Relaxed surfaces of Sr4Nb5O15 (C2/m)

Miller indices refer to the conventional cell with roughly a = 17.1 Å, b = 5.7 Å, c = 7.0 Å, beta = 105.8°. A slab's termination, or an adsorbate's site, needn't be the most stable one. Unless it was free, the lattice is the bulk crystal's, which may come from another functional.

A (30-1) slab with Nb4Sr8O18 beyond the crystal's formula (Nb19O63Sr20), relaxed in r2SCAN:
102
Lattice="5.6653 0 0 0 23.0181 0 0 0 28.2311" pbc="T T F"
O 2.833 12.444 8.335
Sr 0 12.763 8.421
O 0 10.382 8.712
Sr 2.833 10.052 8.859
O 0 17.64 9.228
O 2.833 7.232 9.282
O 1.384 14.657 9.539
O 4.281 14.657 9.539
O 0 4.345 9.775
Sr 2.833 4.66 9.85
Nb 0 15.941 9.84
Nb 2.833 13.301 10.093
O 2.833 1.789 10.209
Sr 0 1.866 10.523
Nb 0 10.451 10.631
O 1.383 11.949 10.583
O 4.282 11.949 10.583
O 0 21.875 10.746
O 1.466 9.145 10.908
O 4.199 9.145 10.908
Sr 2.833 22.055 10.868
Nb 2.833 7.679 11.055
Sr 0 19.286 11.106
O 2.833 19.609 11.124
O 1.449 6.281 11.535
O 4.216 6.281 11.535
Nb 0 4.915 11.585
O 0 16.101 11.674
O 1.462 3.547 11.876
O 4.203 3.547 11.876
Nb 2.833 2.139 12.145
O 2.833 13.744 12.055
O 1.443 0.666 12.321
O 4.222 0.666 12.321
Sr 0 13.547 12.252
O 0 10.661 12.683
Sr 2.833 10.815 12.689
Nb 0 22.346 12.657
Nb 2.833 19.47 13.019
O 1.417 20.964 13.005
O 4.248 20.964 13.005
Sr 0 7.99 13.105
O 2.833 8.154 13.157
O 1.381 18.158 13.238
O 4.284 18.158 13.238
O 0 5.233 13.619
Sr 2.833 5.225 13.62
Nb 0 16.738 13.625
O 1.383 15.352 14.028
O 4.282 15.352 14.028
O 2.833 2.443 14.116
Nb 2.833 13.952 14.116
O 1.383 12.553 14.203
O 4.282 12.553 14.203
Nb 0 11.167 14.606
O 0 22.672 14.612
Sr 2.833 22.68 14.611
O 1.381 9.747 14.994
O 4.284 9.747 14.994
O 2.833 19.751 15.074
Sr 0 19.915 15.126
O 1.417 6.941 15.226
O 4.248 6.941 15.226
Nb 2.833 8.435 15.212
Sr 2.833 17.09 15.542
O 0 17.243 15.548
Nb 0 5.559 15.574
O 1.443 4.22 15.91
O 4.222 4.22 15.91
Sr 0 14.358 15.979
Nb 2.833 2.747 16.086
O 2.833 14.161 16.176
O 1.462 1.34 16.355
O 4.203 1.34 16.355
O 0 11.804 16.557
Nb 0 22.99 16.646
O 1.449 21.624 16.696
O 4.216 21.624 16.696
O 2.833 8.296 17.107
Sr 0 8.619 17.125
Nb 2.833 20.226 17.176
O 1.466 18.76 17.323
O 4.199 18.76 17.323
Sr 2.833 5.85 17.363
O 0 6.03 17.485
O 1.383 15.955 17.648
O 4.282 15.955 17.648
Nb 0 17.454 17.6
Sr 0 3.021 17.708
O 2.833 3.098 18.022
Nb 2.833 14.604 18.138
Sr 2.833 0.227 18.381
Nb 0 11.964 18.391
O 0 0.542 18.456
O 1.384 13.248 18.692
O 4.281 13.248 18.692
O 2.833 20.673 18.949
O 0 10.265 19.003
Sr 2.833 17.853 19.372
O 0 17.523 19.519
Sr 0 15.142 19.81
O 2.833 15.461 19.896

A (30-1) slab with Nb3Sr4O13 beyond the crystal's formula (Nb23O73Sr20), relaxed in r2SCAN:
116
Lattice="5.6653 0 0 0 23.0181 0 0 0 27.3329" pbc="T T F"
O 2.833 12.489 7.903
Sr 0 12.773 8.002
O 0 10.383 8.271
O 1.321 22.896 8.269
O 4.344 22.896 8.269
Sr 2.833 10.085 8.438
O 1.427 20.073 8.417
O 4.238 20.073 8.417
Nb 0 21.643 8.37
O 2.833 7.216 8.805
Nb 2.833 18.83 8.849
O 1.395 17.398 9.001
O 4.271 17.398 9.001
O 1.315 14.542 9.244
O 4.351 14.542 9.244
O 0 4.294 9.329
Sr 2.833 4.605 9.358
Nb 0 16.127 9.355
Sr 0 1.707 9.577
Nb 2.833 13.356 9.629
O 2.833 2.143 9.754
Sr 2.833 22.098 10.007
O 1.401 11.899 10.132
O 4.265 11.899 10.132
Nb 0 10.414 10.187
O 0 21.61 10.289
O 1.458 9.104 10.446
O 4.207 9.104 10.446
Nb 2.833 7.618 10.577
Sr 0 19.11 10.717
O 2.833 19.284 10.677
Nb 0 4.821 11.13
O 1.443 6.24 11.081
O 4.222 6.24 11.081
O 0 16.277 11.21
O 1.451 3.562 11.534
O 4.214 3.562 11.534
Nb 2.833 2.118 11.649
O 2.833 13.698 11.639
O 1.435 0.627 11.703
O 4.231 0.627 11.703
Sr 0 13.617 11.704
O 0 10.668 12.206
Sr 2.833 10.855 12.209
Nb 0 22.349 12.236
O 1.415 20.944 12.528
O 4.25 20.944 12.528
Sr 0 7.98 12.611
O 2.833 8.118 12.656
Nb 2.833 19.515 12.72
O 1.385 18.17 12.902
O 4.28 18.17 12.902
Sr 2.833 5.146 13.176
O 0 5.232 13.231
Nb 0 16.747 13.177
O 1.384 15.34 13.576
O 4.281 15.34 13.576
O 2.833 2.443 13.666
Nb 2.833 13.952 13.666
O 1.384 12.565 13.757
O 4.281 12.565 13.757
O 0 22.673 14.102
Nb 0 11.158 14.155
Sr 2.833 22.759 14.157
O 1.385 9.735 14.43
O 4.28 9.735 14.43
Nb 2.833 8.39 14.613
O 2.833 19.787 14.677
Sr 0 19.925 14.722
O 1.415 6.961 14.805
O 4.25 6.961 14.805
Nb 0 5.556 15.097
Sr 2.833 17.05 15.124
O 0 17.237 15.126
O 1.435 4.26 15.63
O 4.231 4.26 15.63
Sr 0 14.288 15.629
Nb 2.833 2.769 15.684
O 2.833 14.207 15.694
O 1.451 1.325 15.799
O 4.214 1.325 15.799
O 0 11.628 16.123
Nb 0 0.066 16.203
O 1.443 21.665 16.252
O 4.222 21.665 16.252
Sr 0 8.795 16.616
O 2.833 8.621 16.656
Nb 2.833 20.287 16.756
O 1.458 18.801 16.887
O 4.207 18.801 16.887
O 0 6.295 17.044
Nb 0 17.491 17.146
O 1.401 16.006 17.201
O 4.265 16.006 17.201
Sr 2.833 5.807 17.326
O 2.833 2.744 17.579
Nb 2.833 14.549 17.704
Sr 0 3.179 17.756
Sr 2.833 0.282 17.974
O 0 0.593 18.004
Nb 0 11.778 17.978
O 1.315 13.363 18.089
O 4.351 13.363 18.089
O 1.395 10.507 18.332
O 4.271 10.507 18.332
Nb 2.833 9.075 18.484
O 2.833 20.689 18.528
O 1.427 7.832 18.916
O 4.238 7.832 18.916
Sr 2.833 17.82 18.895
Nb 0 6.262 18.963
O 1.321 5.009 19.064
O 4.344 5.009 19.064
O 0 17.522 19.062
Sr 0 15.132 19.331
O 2.833 15.416 19.43

A (30-1) slab with NbSr8O13 beyond the crystal's formula (Nb21O73Sr24), relaxed in r2SCAN:
118
Lattice="5.6653 0 0 0 23.0181 0 0 0 29.212" pbc="T T F"
O 2.833 13.332 7.764
Sr 0 13.689 8.051
O 0 10.767 8.252
Sr 2.833 10.926 8.536
O 2.833 7.865 8.76
Sr 0 8.061 8.922
O 0 5.491 9.228
Sr 2.833 5.272 9.378
Nb 2.833 14.063 9.533
O 1.413 15.256 9.473
O 4.252 15.256 9.473
O 2.833 2.688 9.668
O 1.364 12.555 9.91
O 4.301 12.555 9.91
Nb 0 11.175 10.19
O 0 22.376 10.267
O 1.386 9.702 10.376
O 4.279 9.702 10.376
Sr 2.833 22.596 10.381
Nb 2.833 8.369 10.674
O 2.833 19.948 10.728
O 1.418 6.973 10.986
O 4.247 6.973 10.986
Sr 0 19.928 11.026
Nb 0 5.533 11.13
Sr 2.833 17.012 11.075
O 0 17.383 11.201
Nb 2.833 2.754 11.469
Sr 0 14.41 11.509
O 1.452 4.239 11.553
O 4.213 4.239 11.553
O 2.833 14.338 11.654
O 1.462 1.343 11.831
O 4.204 1.343 11.831
Nb 0 0.001 12.054
O 0 11.473 12.164
O 1.458 21.671 12.417
O 4.207 21.671 12.417
O 2.833 8.641 12.65
Sr 0 8.749 12.678
Nb 2.833 20.215 12.679
O 1.458 18.81 12.94
O 4.208 18.81 12.94
O 0 5.995 13.126
Nb 0 17.441 13.092
Sr 2.833 5.946 13.211
O 1.41 16.024 13.248
O 4.256 16.024 13.248
Sr 0 3.127 13.577
Nb 2.833 14.586 13.587
O 2.833 2.966 13.706
O 1.393 13.3 13.985
O 4.272 13.3 13.985
Sr 2.833 0.328 14.122
O 0 0.55 14.065
Nb 0 11.831 14.073
O 1.38 10.433 14.409
O 4.286 10.433 14.409
Nb 2.833 9.066 14.606
O 2.833 20.575 14.606
O 1.38 7.698 14.803
O 4.286 7.698 14.803
Nb 0 6.3 15.139
O 0 17.581 15.147
Sr 2.833 17.804 15.09
O 1.393 4.831 15.227
O 4.272 4.831 15.227
O 2.833 15.165 15.506
Nb 2.833 3.545 15.625
Sr 0 15.004 15.635
O 1.41 2.107 15.964
O 4.256 2.107 15.964
Sr 2.833 12.185 16.001
Nb 0 0.69 16.12
O 0 12.136 16.086
O 1.458 22.339 16.272
O 4.208 22.339 16.272
Sr 0 9.383 16.534
Nb 2.833 20.935 16.533
O 2.833 9.49 16.562
O 1.458 19.478 16.795
O 4.207 19.478 16.795
O 0 6.658 17.048
Nb 0 18.13 17.158
O 1.462 16.788 17.381
O 4.204 16.788 17.381
O 2.833 3.793 17.558
Sr 0 3.721 17.703
O 1.452 13.892 17.659
O 4.213 13.892 17.659
Nb 2.833 15.377 17.743
O 0 0.748 18.011
Sr 2.833 1.119 18.137
Nb 0 12.598 18.082
O 1.418 11.158 18.226
O 4.247 11.158 18.226
Sr 0 21.221 18.186
Nb 2.833 9.762 18.538
O 2.833 21.201 18.484
O 1.386 8.429 18.836
O 4.279 8.429 18.836
Sr 2.833 18.554 18.831
O 0 18.773 18.945
Nb 0 6.956 19.022
O 1.364 5.576 19.302
O 4.301 5.576 19.302
O 2.833 15.443 19.544
O 1.413 2.875 19.739
O 4.252 2.875 19.739
Nb 2.833 4.069 19.679
Sr 2.833 12.859 19.834
O 0 12.64 19.984
Sr 0 10.07 20.29
O 2.833 10.266 20.452
Sr 2.833 7.205 20.676
O 0 7.364 20.96
Sr 0 4.442 21.161
O 2.833 4.8 21.448

A (40-1) slab with H added as an adsorbate (HNb10O30Sr8), relaxed in RPBE with the first 29 atoms held:
49
Lattice="5.7399 0 0 2.8699 14.3606 0 0 0 23.6393" pbc="T T F"
O 5.74 11.844 6.533
O 2.87 14.157 6.536
O 2.87 2.598 6.568
Sr 2.87 0.105 6.685
Sr 2.87 11.648 6.763
Nb 2.87 3.017 8.317
Nb 5.74 0.076 8.408
O 4.236 10.104 8.377
O 7.244 10.104 8.377
Nb 5.74 11.385 8.398
O 1.454 7.144 8.528
O 4.286 7.144 8.528
O 1.455 1.376 8.627
O 4.285 1.376 8.627
O 1.424 4.339 8.563
O 4.316 4.339 8.563
O 4.274 12.923 8.621
O 7.206 12.923 8.621
Nb 5.74 5.814 8.703
Nb 2.87 8.523 8.655
Sr 5.74 2.884 10.507
O 2.87 2.887 10.573
O 5.74 5.689 10.576
Sr 2.87 5.82 10.564
O 2.87 8.619 10.57
Sr 2.87 11.419 10.575
O 5.74 11.549 10.564
O 2.87 14.351 10.566
Sr 5.74 14.354 10.632
O 1.403 1.452 12.538
O 4.331 1.451 12.513
O 1.429 4.312 12.535
O 4.313 4.332 12.497
Nb 2.865 8.701 12.5
Nb 5.735 11.399 12.456
Nb 2.856 2.788 12.582
O 4.28 10.079 12.602
O 7.19 10.078 12.601
O 4.29 12.897 12.576
O 7.176 12.901 12.578
Nb 2.863 14.211 12.565
Nb 5.731 5.847 12.798
O 1.503 7.12 12.782
O 4.236 7.129 12.786
Sr 5.671 2.79 14.341
H 5.727 0.324 14.449
Sr 2.865 5.515 14.387
O 2.952 3.09 14.507
O 5.731 5.4 14.647

A (40-1) slab with H added as an adsorbate (HNb10O30Sr8), relaxed in RPBE with the first 29 atoms held:
49
Lattice="5.7399 0 0 2.8699 14.3606 0 0 0 23.6393" pbc="T T F"
O 5.74 11.844 6.533
O 2.87 14.157 6.536
O 2.87 2.598 6.568
Sr 2.87 0.105 6.685
Sr 2.87 11.648 6.763
Nb 2.87 3.017 8.317
Nb 5.74 0.076 8.408
O 4.236 10.104 8.377
O 7.244 10.104 8.377
Nb 5.74 11.385 8.398
O 1.454 7.144 8.528
O 4.286 7.144 8.528
O 1.455 1.376 8.627
O 4.285 1.376 8.627
O 1.424 4.339 8.563
O 4.316 4.339 8.563
O 4.274 12.923 8.621
O 7.206 12.923 8.621
Nb 5.74 5.814 8.703
Nb 2.87 8.523 8.655
Sr 5.74 2.884 10.507
O 2.87 2.887 10.573
O 5.74 5.689 10.576
Sr 2.87 5.82 10.564
O 2.87 8.619 10.57
Sr 2.87 11.419 10.575
O 5.74 11.549 10.564
O 2.87 14.351 10.566
Sr 5.74 14.354 10.632
O 1.4 4.3 12.477
O 4.317 4.305 12.52
Nb 5.742 11.392 12.465
Nb 2.874 14.262 12.451
Nb 2.879 2.865 12.644
Nb 2.873 8.707 12.642
O 4.292 10.098 12.624
O 7.199 10.103 12.622
O 4.291 12.927 12.565
O 7.183 12.936 12.569
O 1.387 1.424 12.679
O 4.369 1.442 12.706
Nb 5.748 5.895 12.711
O 1.507 7.112 12.656
O 4.242 7.111 12.653
Sr 5.796 3.05 14.32
Sr 2.878 5.816 14.448
O 2.792 3.21 14.543
H 2.873 8.385 14.545
O 5.753 5.488 14.591

A (40-1) slab with OH added as an adsorbate (HNb10O31Sr8), relaxed in RPBE with the first 29 atoms held:
50
Lattice="5.7399 0 0 2.8699 14.3606 0 0 0 23.6393" pbc="T T F"
O 5.74 11.844 6.533
O 2.87 14.157 6.536
O 2.87 2.598 6.568
Sr 2.87 0.105 6.685
Sr 2.87 11.648 6.763
Nb 2.87 3.017 8.317
Nb 5.74 0.076 8.408
O 4.236 10.104 8.377
O 7.244 10.104 8.377
Nb 5.74 11.385 8.398
O 1.454 7.144 8.528
O 4.286 7.144 8.528
O 1.455 1.376 8.627
O 4.285 1.376 8.627
O 1.424 4.339 8.563
O 4.316 4.339 8.563
O 4.274 12.923 8.621
O 7.206 12.923 8.621
Nb 5.74 5.814 8.703
Nb 2.87 8.523 8.655
Sr 5.74 2.884 10.507
O 2.87 2.887 10.573
O 5.74 5.689 10.576
Sr 2.87 5.82 10.564
O 2.87 8.619 10.57
Sr 2.87 11.419 10.575
O 5.74 11.549 10.564
O 2.87 14.351 10.566
Sr 5.74 14.354 10.632
Nb 5.739 11.415 12.446
O 4.333 1.471 12.476
O 1.427 4.319 12.526
O 4.306 4.347 12.505
Nb 2.87 8.711 12.499
O 4.302 12.9 12.528
O 1.404 1.448 12.556
Nb 2.87 2.803 12.581
O 4.285 10.087 12.605
O 7.196 10.087 12.611
O 7.179 12.909 12.564
Nb 2.878 14.24 12.558
Nb 5.736 5.857 12.795
O 1.508 7.128 12.775
O 4.241 7.139 12.788
Sr 5.706 2.806 14.36
Sr 2.864 5.528 14.38
O 2.939 3.094 14.507
O 5.694 0.272 14.638
O 5.754 5.412 14.646
H 7.819 14.179 15.061

A (40-1) slab with OH added as an adsorbate (HNb10O31Sr8), relaxed in RPBE with the first 29 atoms held:
50
Lattice="5.7399 0 0 2.8699 14.3606 0 0 0 23.6393" pbc="T T F"
O 5.74 11.844 6.533
O 2.87 14.157 6.536
O 2.87 2.598 6.568
Sr 2.87 0.105 6.685
Sr 2.87 11.648 6.763
Nb 2.87 3.017 8.317
Nb 5.74 0.076 8.408
O 4.236 10.104 8.377
O 7.244 10.104 8.377
Nb 5.74 11.385 8.398
O 1.454 7.144 8.528
O 4.286 7.144 8.528
O 1.455 1.376 8.627
O 4.285 1.376 8.627
O 1.424 4.339 8.563
O 4.316 4.339 8.563
O 4.274 12.923 8.621
O 7.206 12.923 8.621
Nb 5.74 5.814 8.703
Nb 2.87 8.523 8.655
Sr 5.74 2.884 10.507
O 2.87 2.887 10.573
O 5.74 5.689 10.576
Sr 2.87 5.82 10.564
O 2.87 8.619 10.57
Sr 2.87 11.419 10.575
O 5.74 11.549 10.564
O 2.87 14.351 10.566
Sr 5.74 14.354 10.632
O 1.408 4.295 12.495
O 4.332 4.295 12.495
Nb 5.74 11.396 12.454
Nb 2.87 14.263 12.452
Nb 2.87 2.866 12.646
O 1.5 7.101 12.624
O 4.24 7.101 12.624
Nb 2.87 8.696 12.617
O 4.285 10.098 12.605
O 7.195 10.098 12.605
O 4.294 12.924 12.573
O 7.185 12.924 12.573
O 1.379 1.427 12.692
O 4.36 1.427 12.692
Nb 5.74 5.887 12.708
Sr 5.74 3.047 14.309
O 2.87 3.207 14.545
Sr 2.87 5.837 14.477
O 5.74 5.489 14.587
O 2.87 8.355 14.716
H 2.87 9.128 15.295

A (40-1) slab with N added as an adsorbate (NNb10O30Sr8), relaxed in RPBE with the first 29 atoms held:
49
Lattice="5.7399 0 0 2.8699 14.3606 0 0 0 23.6393" pbc="T T F"
O 5.74 11.844 6.533
O 2.87 14.157 6.536
O 2.87 2.598 6.568
Sr 2.87 0.105 6.685
Sr 2.87 11.648 6.763
Nb 2.87 3.017 8.317
Nb 5.74 0.076 8.408
O 4.236 10.104 8.377
O 7.244 10.104 8.377
Nb 5.74 11.385 8.398
O 1.454 7.144 8.528
O 4.286 7.144 8.528
O 1.455 1.376 8.627
O 4.285 1.376 8.627
O 1.424 4.339 8.563
O 4.316 4.339 8.563
O 4.274 12.923 8.621
O 7.206 12.923 8.621
Nb 5.74 5.814 8.703
Nb 2.87 8.523 8.655
Sr 5.74 2.884 10.507
O 2.87 2.887 10.573
O 5.74 5.689 10.576
Sr 2.87 5.82 10.564
O 2.87 8.619 10.57
Sr 2.87 11.419 10.575
O 5.74 11.549 10.564
O 2.87 14.351 10.566
Sr 5.74 14.354 10.632
Nb 2.88 14.276 12.448
O 1.328 4.235 12.45
O 4.29 4.311 12.514
Nb 5.752 11.399 12.455
O 4.296 12.937 12.546
O 7.165 12.968 12.584
O 1.393 1.401 12.697
O 4.376 1.465 12.697
Nb 2.882 2.895 12.653
O 1.545 7.033 12.693
O 4.281 7.089 12.7
O 7.192 10.188 12.727
Nb 5.764 5.918 12.773
O 4.338 10.179 12.768
Nb 2.892 8.745 13.082
Sr 5.808 3.019 14.315
O 2.772 3.207 14.541
O 5.741 5.465 14.611
Sr 2.937 5.892 14.645
N 2.87 8.404 14.791

A (40-1) slab with N added as an adsorbate (NNb10O30Sr8), relaxed in RPBE with the first 28 atoms held:
49
Lattice="5.7399 0 0 2.8699 14.3606 0 0 0 23.6393" pbc="T T F"
O 5.74 5.456 6.515
O 2.87 3.141 6.588
Sr 5.74 3.008 6.826
Sr 2.87 5.586 6.762
Nb 5.74 5.899 8.399
O 1.505 7.132 8.406
O 4.235 7.132 8.406
O 1.392 1.428 8.489
O 4.348 1.428 8.489
Nb 2.87 2.815 8.52
O 4.283 10.101 8.526
O 7.197 10.101 8.526
O 1.423 4.309 8.615
O 4.317 4.309 8.615
Nb 2.87 8.74 8.631
O 4.299 12.918 8.565
O 7.181 12.918 8.565
Nb 5.74 11.426 8.669
Nb 2.87 14.245 8.675
Sr 5.74 14.354 10.507
O 2.87 2.887 10.566
Sr 5.74 2.884 10.632
O 5.74 5.689 10.564
Sr 2.87 5.82 10.575
O 2.87 8.619 10.57
Sr 2.87 11.419 10.564
O 5.74 11.549 10.576
O 2.87 14.351 10.573
Nb 5.705 5.849 12.446
O 1.423 1.423 12.507
O 7.385 12.847 12.495
O 4.509 13.083 12.47
O 4.261 1.284 12.569
O 1.41 4.318 12.572
O 4.331 4.278 12.552
O 4.278 7.058 12.712
O 7.153 10.135 12.716
O 4.166 10.278 12.74
Nb 0.007 0.013 12.79
Nb 2.829 3.011 12.838
O 7.126 7.056 12.759
Nb 5.706 11.385 12.802
Nb 2.812 8.53 13.076
Sr 2.799 0.117 14.494
O 2.854 2.613 14.581
O 5.815 11.859 14.616
O 2.976 14.106 14.629
Sr 2.72 11.354 14.674
N 2.841 8.841 14.785
